Relaxed structures from a DFT study of an adlayer of CH3C on Co(0001)

They can include metastable forms and reference structures, such as a clean host or a free molecule. Learned potentials proposed many of the starting structures, and made any amorphous part.

A slab (C14Co64H21, net moment 91.8 μB), relaxed in rev-vdW-DF2 with the first 32 atoms held:
99
Lattice="9.913 0 0 -4.9565 8.5849 0 0 0 22.5" pbc="T T F"
Co 0 1.431 6
Co 2.478 1.431 6
Co 4.957 1.431 6
Co 7.435 1.431 6
Co -1.239 3.577 6
Co 1.239 3.577 6
Co 3.717 3.577 6
Co 6.196 3.577 6
Co -2.478 5.723 6
Co 0 5.723 6
Co 2.478 5.723 6
Co 4.957 5.723 6
Co -3.717 7.87 6
Co -1.239 7.87 6
Co 1.239 7.87 6
Co 3.717 7.87 6
Co 1.239 0.715 8.001
Co 3.717 0.715 8.001
Co 6.196 0.715 8.001
Co 8.674 0.715 8.001
Co 0 2.862 8.001
Co 2.478 2.862 8.001
Co 4.957 2.862 8.001
Co 7.435 2.862 8.001
Co -1.239 5.008 8.001
Co 1.239 5.008 8.001
Co 3.717 5.008 8.001
Co 6.196 5.008 8.001
Co -2.478 7.154 8.001
Co 0 7.154 8.001
Co 2.478 7.154 8.001
Co 4.957 7.154 8.001
Co -0.003 1.428 9.989
Co 2.477 1.431 9.992
Co 4.983 1.407 10.016
Co -1.235 3.562 10.001
Co 1.234 3.579 10.035
Co 3.709 3.578 9.966
Co 6.192 3.572 9.991
Co -2.478 5.729 9.993
Co -0.001 5.734 10.018
Co 2.466 5.728 9.981
Co 4.947 5.738 10.029
Co -3.726 7.864 10.041
Co -1.238 7.868 9.999
Co 1.246 7.88 10.042
Co 3.72 7.859 10.038
Co 7.451 1.422 10.072
Co 2.53 2.837 11.91
Co 1.276 0.735 11.973
Co 3.715 0.745 11.978
Co 4.93 2.845 11.954
Co 7.371 2.92 12.025
Co -1.232 4.959 11.974
Co 3.728 4.962 11.961
Co 6.208 5.014 11.989
Co 0.008 7.177 12.024
Co 8.72 0.662 12.136
Co -0.012 2.87 12.092
Co 1.203 4.99 12.092
Co -2.473 7.142 12.096
Co 2.479 7.139 12.118
Co 5.02 7.116 12.072
Co 6.296 0.759 12.212
C 0.103 1.429 13.249
C 2.519 5.623 13.234
C -1.243 7.938 13.212
C 6.088 2.304 13.273
C -0.062 4.303 13.28
C -3.647 6.357 13.28
C 2.58 8.495 13.375
C 0.464 1.356 14.696
C 5.949 2.61 14.729
C -0.312 4.43 14.741
C 2.696 5.357 14.693
C -1.11 8.14 14.685
C 6.244 6.166 14.757
H 1.401 1.907 14.887
H 5.24 3.442 14.87
H 2.732 4.271 14.884
H -0.112 8.526 14.936
C 2.656 8.461 14.86
H 0.613 0.315 15.021
H -1.276 3.969 15.015
H -0.343 5.488 15.045
H 3.104 0.284 15.052
H 5.428 5.499 15.069
H -2.731 5.704 15.104
H 3.623 5.798 15.082
H 6.906 2.912 15.19
H 3.54 7.898 15.197
H 7.686 0.884 15.29
H -0.317 1.79 15.341
H 5.56 1.752 15.299
H 0.47 3.942 15.343
H 1.869 5.779 15.286
H -3.787 7.118 15.302
H -1.259 7.207 15.25
H 1.771 7.974 15.303

A slab (C16Co64H24, net moment 89.6 μB), relaxed in rev-vdW-DF2 with the first 32 atoms held:
104
Lattice="9.913 0 0 -4.9565 8.5849 0 0 0 22.5" pbc="T T F"
Co 0 1.431 6
Co 2.478 1.431 6
Co 4.957 1.431 6
Co 7.435 1.431 6
Co -1.239 3.577 6
Co 1.239 3.577 6
Co 3.717 3.577 6
Co 6.196 3.577 6
Co -2.478 5.723 6
Co 0 5.723 6
Co 2.478 5.723 6
Co 4.957 5.723 6
Co -3.717 7.87 6
Co -1.239 7.87 6
Co 1.239 7.87 6
Co 3.717 7.87 6
Co 1.239 0.715 8.001
Co 3.717 0.715 8.001
Co 6.196 0.715 8.001
Co 8.674 0.715 8.001
Co 0 2.862 8.001
Co 2.478 2.862 8.001
Co 4.957 2.862 8.001
Co 7.435 2.862 8.001
Co -1.239 5.008 8.001
Co 1.239 5.008 8.001
Co 3.717 5.008 8.001
Co 6.196 5.008 8.001
Co -2.478 7.154 8.001
Co 0 7.154 8.001
Co 2.478 7.154 8.001
Co 4.957 7.154 8.001
Co 0.001 1.434 10.02
Co 2.488 1.425 10.01
Co 4.954 1.429 10.021
Co 7.434 1.431 9.979
Co -1.229 3.571 10.01
Co 1.237 3.575 10.021
Co 3.717 3.578 9.979
Co 6.197 3.58 10.021
Co -2.48 5.72 10.021
Co -0.001 5.724 9.979
Co 2.479 5.726 10.021
Co 4.966 5.718 10.01
Co -3.718 7.87 9.979
Co -1.238 7.872 10.021
Co 1.249 7.864 10.01
Co 3.715 7.867 10.02
Co 3.772 0.683 12.023
Co 8.663 0.721 11.988
Co 0.055 2.83 12.023
Co 4.946 2.868 11.99
Co 1.228 5.014 11.99
Co 6.25 4.976 12.023
Co 2.533 7.123 12.023
Co -2.488 7.16 11.988
Co 1.244 0.728 12.072
Co 6.187 0.705 12.072
Co 2.471 2.852 12.073
Co 7.439 2.873 12.072
Co -1.248 4.998 12.073
Co 3.722 5.02 12.073
Co 4.949 7.144 12.072
Co 0.005 7.165 12.073
C 7.445 1.423 13.232
C 3.728 3.572 13.235
C 0.01 5.716 13.233
C -3.706 7.863 13.231
C 1.268 2.129 13.291
C -2.45 4.274 13.292
C 3.747 6.424 13.291
C 0.028 8.568 13.291
C 7.597 1.334 14.706
C 3.877 3.487 14.709
C 0.16 5.63 14.708
C -3.551 7.775 14.705
C 4.901 0.031 14.773
C 1.185 2.176 14.773
C 7.379 4.319 14.774
C 3.665 6.475 14.773
H 7.628 0.292 15.045
H 8.512 1.831 15.049
H 0.194 4.589 15.05
H -3.523 6.734 15.046
H -2.634 8.27 15.044
H 3.904 2.447 15.054
H 6.484 3.807 15.149
H 4.793 3.983 15.051
H 1.073 6.13 15.051
H 3.663 7.505 15.148
H -0.949 8.103 15.15
H 4.88 1.06 15.151
H 0.287 1.672 15.151
H 2.045 1.679 15.243
H 6.76 1.814 15.233
H 1.175 3.206 15.151
H -1.671 3.827 15.244
H 3.04 3.973 15.231
H -2.553 5.347 15.154
H 2.763 5.979 15.153
H 4.522 5.972 15.244
H -0.68 6.108 15.231
H 0.808 8.126 15.244
H -4.386 8.258 15.233

A slab (C16Co64H24, net moment 89.7 μB), relaxed in rev-vdW-DF2 with the first 32 atoms held:
104
Lattice="9.913 0 0 -4.9565 8.5849 0 0 0 22.5" pbc="T T F"
Co 0 1.431 6
Co 2.478 1.431 6
Co 4.957 1.431 6
Co 7.435 1.431 6
Co -1.239 3.577 6
Co 1.239 3.577 6
Co 3.717 3.577 6
Co 6.196 3.577 6
Co -2.478 5.723 6
Co 0 5.723 6
Co 2.478 5.723 6
Co 4.957 5.723 6
Co -3.717 7.87 6
Co -1.239 7.87 6
Co 1.239 7.87 6
Co 3.717 7.87 6
Co 1.239 0.715 8.001
Co 3.717 0.715 8.001
Co 6.196 0.715 8.001
Co 8.674 0.715 8.001
Co 0 2.862 8.001
Co 2.478 2.862 8.001
Co 4.957 2.862 8.001
Co 7.435 2.862 8.001
Co -1.239 5.008 8.001
Co 1.239 5.008 8.001
Co 3.717 5.008 8.001
Co 6.196 5.008 8.001
Co -2.478 7.154 8.001
Co 0 7.154 8.001
Co 2.478 7.154 8.001
Co 4.957 7.154 8.001
Co 0.002 1.437 10.028
Co 2.481 1.428 10.01
Co 4.954 1.42 10.012
Co 7.429 1.432 9.982
Co -1.226 3.572 10.017
Co 1.239 3.574 10.027
Co 3.714 3.577 9.966
Co 6.204 3.586 10.014
Co -2.479 5.725 10.028
Co -0.003 5.724 9.982
Co 2.474 5.723 10.007
Co 4.968 5.722 10.01
Co -3.723 7.871 9.992
Co -1.247 7.868 10.023
Co 1.239 7.869 10.004
Co 3.715 7.867 10.015
Co 3.765 0.685 12.004
Co 8.673 0.719 11.982
Co 0.07 2.832 12.039
Co 4.978 2.857 11.951
Co 1.225 5.02 11.992
Co 3.729 5.02 12.04
Co 6.257 4.979 12.024
Co 2.515 7.127 11.987
Co -2.508 7.167 12.013
Co 1.242 0.73 12.095
Co 6.191 0.703 12.102
Co 2.497 2.858 12.086
Co 7.45 2.874 12.079
Co -1.244 5.001 12.081
Co 4.924 7.138 12.097
Co 0 7.171 12.075
C 7.473 1.424 13.239
C 3.795 3.583 13.201
C 0.011 5.727 13.242
C 1.302 2.143 13.305
C -2.447 4.278 13.299
C 3.668 6.403 13.274
C -3.742 7.864 13.259
C -0.009 8.579 13.293
C 4.221 3.5 14.627
C 7.724 1.338 14.703
C 0.16 5.66 14.719
C 3.37 6.391 14.733
C -3.681 7.771 14.741
C 4.75 0.044 14.766
C 1.291 2.217 14.789
H 4.927 2.667 14.759
C 7.393 4.324 14.783
H 4.749 4.411 14.925
H 8.057 0.337 15.003
H 8.507 2.042 15.006
H 2.796 5.497 15.001
H 2.763 7.26 15.027
H 4.421 1.034 15.11
H 1.385 3.255 15.139
H 0.34 4.633 15.062
H 0.984 6.285 15.072
H -3.72 6.726 15.075
H -0.973 7.912 15.082
H 2.137 1.659 15.217
H 0.376 1.798 15.231
H 6.58 3.709 15.18
H -1.592 3.955 15.241
H -2.664 5.348 15.151
H -0.746 6.01 15.231
H -2.769 8.219 15.156
H -4.536 8.29 15.204
H 6.828 1.58 15.297
H 3.393 3.347 15.333
H 0.712 8.376 15.319
H 4.27 6.403 15.364

A slab (C16Co64H24, net moment 89.4 μB), relaxed in rev-vdW-DF2 with the first 32 atoms held:
104
Lattice="9.913 0 0 -4.9565 8.5849 0 0 0 22.5" pbc="T T F"
Co 0 1.431 6
Co 2.478 1.431 6
Co 4.957 1.431 6
Co 7.435 1.431 6
Co -1.239 3.577 6
Co 1.239 3.577 6
Co 3.717 3.577 6
Co 6.196 3.577 6
Co -2.478 5.723 6
Co 0 5.723 6
Co 2.478 5.723 6
Co 4.957 5.723 6
Co -3.717 7.87 6
Co -1.239 7.87 6
Co 1.239 7.87 6
Co 3.717 7.87 6
Co 1.239 0.715 8.001
Co 3.717 0.715 8.001
Co 6.196 0.715 8.001
Co 8.674 0.715 8.001
Co 0 2.862 8.001
Co 2.478 2.862 8.001
Co 4.957 2.862 8.001
Co 7.435 2.862 8.001
Co -1.239 5.008 8.001
Co 1.239 5.008 8.001
Co 3.717 5.008 8.001
Co 6.196 5.008 8.001
Co -2.478 7.154 8.001
Co 0 7.154 8.001
Co 2.478 7.154 8.001
Co 4.957 7.154 8.001
Co -0.013 1.417 10.033
Co 2.476 1.427 10.004
Co 4.961 1.431 10.039
Co 7.449 1.421 10.012
Co -1.236 3.586 9.973
Co 1.246 3.564 9.966
Co 3.733 3.581 10.007
Co 6.202 3.568 10.008
Co -2.471 5.726 10.006
Co 0.002 5.742 10.019
Co 2.482 5.736 10
Co 4.956 5.731 9.988
Co -3.721 7.869 10
Co -1.238 7.88 10.023
Co 1.243 7.87 9.995
Co 3.698 7.845 10.084
Co 1.231 4.934 11.925
Co 3.703 0.735 12.025
Co 8.719 0.656 12.048
Co 0.017 2.875 11.957
Co 2.479 2.885 11.96
Co 4.998 2.852 12.011
Co 3.728 5.012 12.044
Co 6.202 4.998 11.96
Co -2.441 7.129 11.981
Co 1.225 0.708 12.099
Co 6.212 0.758 12.1
Co 7.459 2.861 12.07
Co -1.231 5.038 12.107
Co 4.996 7.148 12.114
Co -0.037 7.196 12.111
Co 2.392 7.107 12.172
C 2.466 1.509 13.213
C -1.168 3.563 13.233
C 2.397 5.519 13.221
C 5.026 5.644 13.234
C 6.23 2.208 13.289
C -1.277 6.476 13.294
C 1.18 7.962 13.329
C -4.928 8.554 13.316
C 2.58 1.695 14.688
C -0.916 3.424 14.694
C 2.153 5.218 14.66
C 5.11 5.399 14.7
C -1.516 6.667 14.748
C 6.184 2.393 14.763
C 1.149 8.04 14.813
C 4.909 8.579 14.8
H 3.424 2.353 14.94
H 0.142 3.606 14.933
H 2.507 4.21 14.908
H 1.077 5.251 14.876
H -1.166 2.417 15.047
H 6.431 3.422 15.029
H 4.581 4.478 14.973
H 6.151 5.274 15.027
H -2.547 6.416 15.023
H -1.356 7.713 15.035
H 1.67 2.156 15.103
H 5.342 0.165 15.155
H 2.727 0.743 15.225
H -0.047 1.015 15.201
H 5.197 2.168 15.193
H -4.139 8.061 15.249
H 3.996 8.081 15.163
H 2.117 8.378 15.213
H 6.909 1.75 15.279
H -1.516 4.127 15.293
H 2.648 5.924 15.343
H 4.683 6.216 15.295
H 0.92 7.086 15.289
H -0.851 6.054 15.379

A slab (C16Co64H24, net moment 89.4 μB), relaxed in rev-vdW-DF2 with the first 32 atoms held:
104
Lattice="9.913 0 0 -4.9565 8.5849 0 0 0 22.5" pbc="T T F"
Co 0 1.431 6
Co 2.478 1.431 6
Co 4.957 1.431 6
Co 7.435 1.431 6
Co -1.239 3.577 6
Co 1.239 3.577 6
Co 3.717 3.577 6
Co 6.196 3.577 6
Co -2.478 5.723 6
Co 0 5.723 6
Co 2.478 5.723 6
Co 4.957 5.723 6
Co -3.717 7.87 6
Co -1.239 7.87 6
Co 1.239 7.87 6
Co 3.717 7.87 6
Co 1.239 0.715 8.001
Co 3.717 0.715 8.001
Co 6.196 0.715 8.001
Co 8.674 0.715 8.001
Co 0 2.862 8.001
Co 2.478 2.862 8.001
Co 4.957 2.862 8.001
Co 7.435 2.862 8.001
Co -1.239 5.008 8.001
Co 1.239 5.008 8.001
Co 3.717 5.008 8.001
Co 6.196 5.008 8.001
Co -2.478 7.154 8.001
Co 0 7.154 8.001
Co 2.478 7.154 8.001
Co 4.957 7.154 8.001
Co -0.014 1.418 10.03
Co 2.478 1.427 10.003
Co 4.964 1.448 10.042
Co 7.439 1.421 10.014
Co -1.235 3.583 9.977
Co 1.252 3.574 9.971
Co 3.739 3.561 10.019
Co 6.213 3.568 10.044
Co -2.457 5.714 9.979
Co 0.009 5.739 10.028
Co 2.478 5.733 9.989
Co 4.949 5.725 9.977
Co -3.724 7.878 9.994
Co -1.236 7.887 10.019
Co 1.233 7.869 9.995
Co 3.685 7.857 10.067
Co 0.037 2.874 11.944
Co 1.252 4.939 11.948
Co 3.725 0.74 12.025
Co 8.716 0.675 12.049
Co 2.47 2.858 11.966
Co 3.74 4.989 12.029
Co 6.157 5.081 11.95
Co -2.476 7.109 11.956
Co 5.002 7.177 11.993
Co 1.233 0.703 12.102
Co 6.198 0.736 12.103
Co 7.489 2.822 12.097
Co -1.233 5.02 12.094
Co -0.061 7.17 12.103
Co 5.065 2.926 12.199
Co 2.405 7.106 12.159
C 2.478 1.48 13.219
C -1.131 3.558 13.23
C 2.475 5.553 13.225
C 4.991 4.48 13.275
C -1.329 6.452 13.276
C 1.156 7.912 13.319
C 4.975 8.527 13.277
C 6.314 2.106 13.358
C 2.603 1.639 14.697
C -0.789 3.393 14.67
C 5.182 4.823 14.711
C 2.26 5.202 14.659
C -1.647 6.603 14.721
C 6.417 2.141 14.84
C 1.058 7.885 14.801
C 4.878 8.376 14.755
H 0.263 3.645 14.852
H 2.635 4.191 14.858
H 1.193 5.209 14.912
H 4.804 5.832 14.909
H -2.694 6.336 14.918
H 3.512 2.202 14.961
H -0.94 2.357 14.998
H 6.246 4.816 14.98
H 3.968 7.824 15.039
H 1.735 2.176 15.114
H -1.506 7.639 15.053
H 5.278 0.027 15.163
H 2.647 0.668 15.216
H 7.154 1.416 15.207
H 6.742 3.117 15.197
H 0.736 6.912 15.169
H -4.167 7.829 15.16
H -0.104 0.763 15.273
H 5.458 1.923 15.335
H -1.398 4.031 15.332
H 2.02 8.108 15.29
H 4.672 4.129 15.399
H 2.761 5.894 15.355
H -1.02 5.972 15.371

A slab (C18Co64H27, net moment 86.8 μB), relaxed in rev-vdW-DF2 with the first 32 atoms held:
109
Lattice="9.913 0 0 -4.9565 8.5849 0 0 0 22.5" pbc="T T F"
Co 0 1.431 6
Co 2.478 1.431 6
Co 4.957 1.431 6
Co 7.435 1.431 6
Co -1.239 3.577 6
Co 1.239 3.577 6
Co 3.717 3.577 6
Co 6.196 3.577 6
Co -2.478 5.723 6
Co 0 5.723 6
Co 2.478 5.723 6
Co 4.957 5.723 6
Co -3.717 7.87 6
Co -1.239 7.87 6
Co 1.239 7.87 6
Co 3.717 7.87 6
Co 1.239 0.715 8.001
Co 3.717 0.715 8.001
Co 6.196 0.715 8.001
Co 8.674 0.715 8.001
Co 0 2.862 8.001
Co 2.478 2.862 8.001
Co 4.957 2.862 8.001
Co 7.435 2.862 8.001
Co -1.239 5.008 8.001
Co 1.239 5.008 8.001
Co 3.717 5.008 8.001
Co 6.196 5.008 8.001
Co -2.478 7.154 8.001
Co 0 7.154 8.001
Co 2.478 7.154 8.001
Co 4.957 7.154 8.001
Co -0.01 5.708 9.916
Co 1.248 7.889 9.916
Co 0.008 1.421 10.028
Co 4.951 1.448 10.017
Co 7.443 1.44 9.998
Co -1.219 3.547 10.043
Co 1.246 3.558 9.977
Co -2.489 5.734 10.04
Co 2.508 5.711 9.98
Co -3.712 7.864 10.003
Co -1.246 7.873 9.96
Co 3.74 7.899 10.026
Co 2.45 1.407 10.06
Co 3.711 3.582 10.065
Co 6.182 3.568 10.061
Co 4.975 5.719 10.053
Co 0.082 7.115 11.847
Co 6.202 0.683 11.936
Co -1.216 5.01 11.936
Co 1.229 5.048 11.884
Co 2.455 7.139 11.894
Co 3.773 0.703 12.065
Co 2.482 2.849 12.112
Co 0.075 2.851 12.137
Co 7.441 2.888 12.103
Co 4.931 7.13 12.116
Co -2.407 7.176 12.105
Co 1.183 0.624 12.184
Co 8.64 0.777 12.151
Co 4.845 2.872 12.199
Co 6.23 4.918 12.188
Co 3.767 5.072 12.175
C 7.256 1.443 13.246
C 1.3 3.78 13.214
C -0.974 7.798 13.183
C 3.57 2.003 13.348
C -2.268 4.319 13.278
C 3.55 6.608 13.259
C -3.702 7.657 13.328
C -0.012 1.437 13.357
C 4.95 4.301 13.398
C 1.342 4.25 14.627
C -0.507 7.628 14.593
C 6.925 1.442 14.696
C -1.886 4.481 14.705
H -0.041 6.641 14.716
C 3.135 6.865 14.667
C -0.012 1.459 14.842
H 5.864 1.683 14.796
C 3.388 1.839 14.816
H 0.681 5.115 14.765
H 2.041 6.845 14.751
C -3.647 7.439 14.8
H 0.266 8.365 14.83
H -1.008 3.872 14.928
C 4.969 4.317 14.883
H 2.349 4.591 14.877
H -1.596 5.516 14.916
H 2.762 0.961 14.983
H -3.079 6.529 15.014
H 3.455 7.865 14.971
H 7.09 0.475 15.185
H 1.003 1.523 15.246
H -0.57 2.309 15.246
H 9.441 0.566 15.278
H 7.476 2.194 15.27
H 2.899 2.688 15.297
H 5.525 3.466 15.292
H 3.966 4.254 15.318
H 5.429 5.232 15.27
H 5.28 7.32 15.255
H 4.315 1.654 15.376
H 1.046 3.503 15.374
H 7.247 4.211 15.427
H 3.536 6.161 15.408
H -1.287 7.71 15.362
H -3.158 8.25 15.354

A slab (C18Co64H27, net moment 88.1 μB), relaxed in rev-vdW-DF2 with the first 32 atoms held:
109
Lattice="9.913 0 0 -4.9565 8.5849 0 0 0 22.5" pbc="T T F"
Co 0 1.431 6
Co 2.478 1.431 6
Co 4.957 1.431 6
Co 7.435 1.431 6
Co -1.239 3.577 6
Co 1.239 3.577 6
Co 3.717 3.577 6
Co 6.196 3.577 6
Co -2.478 5.723 6
Co 0 5.723 6
Co 2.478 5.723 6
Co 4.957 5.723 6
Co -3.717 7.87 6
Co -1.239 7.87 6
Co 1.239 7.87 6
Co 3.717 7.87 6
Co 1.239 0.715 8.001
Co 3.717 0.715 8.001
Co 6.196 0.715 8.001
Co 8.674 0.715 8.001
Co 0 2.862 8.001
Co 2.478 2.862 8.001
Co 4.957 2.862 8.001
Co 7.435 2.862 8.001
Co -1.239 5.008 8.001
Co 1.239 5.008 8.001
Co 3.717 5.008 8.001
Co 6.196 5.008 8.001
Co -2.478 7.154 8.001
Co 0 7.154 8.001
Co 2.478 7.154 8.001
Co 4.957 7.154 8.001
Co -0.017 1.413 9.927
Co 2.507 1.417 9.947
Co -1.239 3.576 9.937
Co 1.252 3.61 9.945
Co 7.427 1.425 10.049
Co 3.731 3.593 9.997
Co 6.198 3.576 10.004
Co -2.484 5.719 10.023
Co -0.001 5.742 10.024
Co 2.494 5.725 10.023
Co -3.71 7.848 9.991
Co 3.731 7.847 10.048
Co 1.231 7.868 10.049
Co 4.971 1.428 10.067
Co 4.952 5.713 10.054
Co -1.237 7.864 10.092
Co 0.075 2.817 11.843
Co 1.249 0.763 11.879
Co 2.437 2.818 11.881
Co 8.702 0.697 11.978
Co 1.218 5.004 11.967
Co 6.182 5 12.028
Co 3.727 0.731 12.052
Co 4.965 2.868 12.103
Co 7.468 2.881 12.063
Co -1.213 4.976 12.052
Co 2.466 7.197 12.098
Co 5.02 7.182 12.142
Co -2.47 7.136 12.16
Co -0.092 7.165 12.226
Co 6.221 0.766 12.344
Co 3.675 5.005 12.258
C 3.572 3.356 13.228
C -1.043 3.46 13.156
C -3.64 8.113 13.24
C 5.028 5.741 13.31
C 2.27 5.795 13.275
C 2.682 8.556 13.323
C 4.853 0.039 13.392
C 6.246 2.437 13.363
C -1.35 6.252 13.365
H -0.039 2.187 14.542
C -0.544 3.162 14.536
C 3.125 3.028 14.615
H 2.029 2.991 14.657
C 2.002 5.794 14.737
C -3.662 8.567 14.661
C 7.903 0.038 14.783
H 1.879 0.902 14.772
C 6.289 2.776 14.812
H 0.196 3.906 14.845
C 5.217 5.733 14.782
C -1.394 6.003 14.833
C 4.666 0.089 14.866
H 3.488 2.042 14.915
H 6.731 3.77 14.932
H 0.279 0.216 14.989
H -1.947 5.081 15.04
H 1.374 6.645 15.008
H 3.609 0.065 15.148
H 8.411 0.971 15.052
H 1.49 4.885 15.069
H 6.273 5.798 15.052
H 3.583 7.796 15.109
H 5.107 0.982 15.313
H 5.3 2.827 15.277
H -1.313 3.147 15.321
H 4.815 4.832 15.254
H -0.394 5.853 15.257
H 2.915 5.858 15.341
H 4.735 6.594 15.264
H 6.888 2.08 15.409
H 3.444 3.745 15.387
H -1.862 6.803 15.416
H -3.273 7.832 15.381
H 0.174 7.819 15.374
H 2.032 8.572 15.388

A slab (C18Co64H27, net moment 88.6 μB), relaxed in rev-vdW-DF2 with the first 32 atoms held:
109
Lattice="9.913 0 0 -4.9565 8.5849 0 0 0 22.5" pbc="T T F"
Co 0 1.431 6
Co 2.478 1.431 6
Co 4.957 1.431 6
Co 7.435 1.431 6
Co -1.239 3.577 6
Co 1.239 3.577 6
Co 3.717 3.577 6
Co 6.196 3.577 6
Co -2.478 5.723 6
Co 0 5.723 6
Co 2.478 5.723 6
Co 4.957 5.723 6
Co -3.717 7.87 6
Co -1.239 7.87 6
Co 1.239 7.87 6
Co 3.717 7.87 6
Co 1.239 0.715 8.001
Co 3.717 0.715 8.001
Co 6.196 0.715 8.001
Co 8.674 0.715 8.001
Co 0 2.862 8.001
Co 2.478 2.862 8.001
Co 4.957 2.862 8.001
Co 7.435 2.862 8.001
Co -1.239 5.008 8.001
Co 1.239 5.008 8.001
Co 3.717 5.008 8.001
Co 6.196 5.008 8.001
Co -2.478 7.154 8.001
Co 0 7.154 8.001
Co 2.478 7.154 8.001
Co 4.957 7.154 8.001
Co 4.96 1.465 9.938
Co -1.267 7.849 9.938
Co 1.271 7.851 9.94
Co 0.004 1.419 10.004
Co 2.479 1.43 9.954
Co 7.441 1.429 9.956
Co -1.243 3.577 10.006
Co 1.25 3.581 10.004
Co 0.004 5.718 9.956
Co 3.716 3.592 10.075
Co 6.201 3.592 10.074
Co -2.487 5.707 10.076
Co 2.496 5.713 10.072
Co 4.96 5.721 10.083
Co -3.73 7.859 10.073
Co 3.736 7.862 10.074
Co 3.777 0.682 11.857
Co 6.148 0.684 11.859
Co 0.008 2.856 11.898
Co -0.001 7.209 11.859
Co 4.957 2.869 12.023
Co -2.48 7.139 12.023
Co 2.491 7.152 12.022
Co 1.269 0.726 12.089
Co 8.659 0.737 12.09
Co 2.469 2.829 12.093
Co 7.442 2.828 12.086
Co -1.2 5.005 12.089
Co 1.219 5.021 12.088
Co 3.654 4.967 12.395
Co 6.27 4.963 12.393
Co 4.961 7.228 12.396
C 2.669 1.317 13.185
C 7.254 1.321 13.188
C 0.008 5.933 13.188
C 0.006 0.372 13.373
C -2.155 4.101 13.373
C 2.155 4.104 13.373
C 4.958 4.103 13.431
C -3.551 6.526 13.431
C 3.558 6.533 13.432
H 3.681 0.1 14.616
C 6.792 1.023 14.579
C 3.16 1.064 14.576
H 5.696 1.053 14.622
C -0.019 6.481 14.579
H 0.553 7.417 14.621
C 0.02 0.798 14.803
C -1.789 3.877 14.803
C 1.782 3.899 14.804
H 7.088 0.013 14.873
H 0.456 1.802 14.863
H 3.887 1.824 14.871
H -1.137 2.997 14.86
H 0.695 3.777 14.865
C 4.977 3.846 14.897
C 3.331 6.642 14.899
C -3.338 6.669 14.897
H -1.042 6.728 14.877
H 5.517 2.927 15.142
H 2.265 6.634 15.147
H -2.809 7.595 15.143
H 8.937 0.857 15.25
H 2.228 3.003 15.245
H -1.238 4.711 15.246
H 2.375 1.051 15.347
H 7.174 1.709 15.35
H 3.973 3.754 15.32
H -2.76 5.844 15.322
H 0.387 5.808 15.349
H 3.755 7.556 15.323
H 5.476 4.655 15.446
H 3.783 5.804 15.444
H 5.625 6.701 15.446
H 0.619 0.154 15.457
H 7.27 3.68 15.461
H 2.044 4.736 15.461

A slab (C18Co64H27, net moment 88 μB), relaxed in rev-vdW-DF2 with the first 32 atoms held:
109
Lattice="9.913 0 0 -4.9565 8.5849 0 0 0 22.5" pbc="T T F"
Co 0 1.431 6
Co 2.478 1.431 6
Co 4.957 1.431 6
Co 7.435 1.431 6
Co -1.239 3.577 6
Co 1.239 3.577 6
Co 3.717 3.577 6
Co 6.196 3.577 6
Co -2.478 5.723 6
Co 0 5.723 6
Co 2.478 5.723 6
Co 4.957 5.723 6
Co -3.717 7.87 6
Co -1.239 7.87 6
Co 1.239 7.87 6
Co 3.717 7.87 6
Co 1.239 0.715 8.001
Co 3.717 0.715 8.001
Co 6.196 0.715 8.001
Co 8.674 0.715 8.001
Co 0 2.862 8.001
Co 2.478 2.862 8.001
Co 4.957 2.862 8.001
Co 7.435 2.862 8.001
Co -1.239 5.008 8.001
Co 1.239 5.008 8.001
Co 3.717 5.008 8.001
Co 6.196 5.008 8.001
Co -2.478 7.154 8.001
Co 0 7.154 8.001
Co 2.478 7.154 8.001
Co 4.957 7.154 8.001
Co -1.241 3.579 9.928
Co 0.013 1.436 9.971
Co 2.484 1.428 10.025
Co 4.969 1.413 10.02
Co 7.445 1.398 9.959
Co 1.231 3.583 10.001
Co 3.703 3.584 10.017
Co 6.171 3.611 9.954
Co -2.492 5.737 10.025
Co 0.001 5.736 9.993
Co 2.493 5.706 10.02
Co 1.245 7.842 10.037
Co 3.752 7.84 10.031
Co -3.706 7.873 10.01
Co 4.946 5.731 10.065
Co -1.239 7.874 10.077
Co 7.315 2.824 11.838
Co 8.667 0.709 11.916
Co 4.958 2.847 11.953
Co -0.091 2.86 12.032
Co -1.26 4.998 12.009
Co 1.207 5.038 11.974
Co 6.176 4.98 12.013
Co 6.267 0.649 12.121
Co 3.79 0.746 12.055
Co 1.231 0.793 12.089
Co 2.391 2.838 12.085
Co -2.429 7.131 12.149
Co 2.511 7.155 12.085
Co -0.063 7.187 12.188
Co 5.061 7.194 12.19
Co 3.705 4.987 12.258
C -1.481 3.529 13.118
C 3.716 3.338 13.248
C 4.997 0.115 13.34
C 1.088 2.252 13.304
C 5.061 5.714 13.328
C 2.317 5.765 13.273
C -1.227 6.261 13.344
C -3.521 8.042 13.331
C 2.701 8.565 13.263
H 7.168 2.37 14.373
C 7.747 3.3 14.438
H 7.014 4.09 14.623
C 8.062 0.039 14.696
H 9.156 0.036 14.725
C 3.902 3.009 14.685
C 2.054 5.663 14.728
C 5.111 0.242 14.82
C 0.834 2.419 14.764
C 5.212 5.757 14.807
C -1.096 5.992 14.804
C -3.253 8.244 14.787
H 2.387 0.507 14.881
H 3.54 1.997 14.873
H 4.962 3.031 14.979
H 0.481 3.44 14.955
H 1.666 4.673 14.985
H -0.372 5.185 14.961
H 5.604 1.182 15.096
H 0.025 1.758 15.095
H 6.263 5.793 15.103
H 1.308 6.392 15.054
H 7.723 0.936 15.226
H 4.748 6.658 15.23
H 0.773 8.027 15.241
H 4.149 0.214 15.349
H -1.501 3.232 15.313
H 4.779 4.897 15.318
H -2.024 5.636 15.263
H 2.954 5.81 15.337
H -2.775 7.396 15.273
H 2.767 7.766 15.286
H 1.691 2.242 15.423
H 3.349 3.675 15.363
H -0.769 6.849 15.396
H -4.137 8.487 15.392
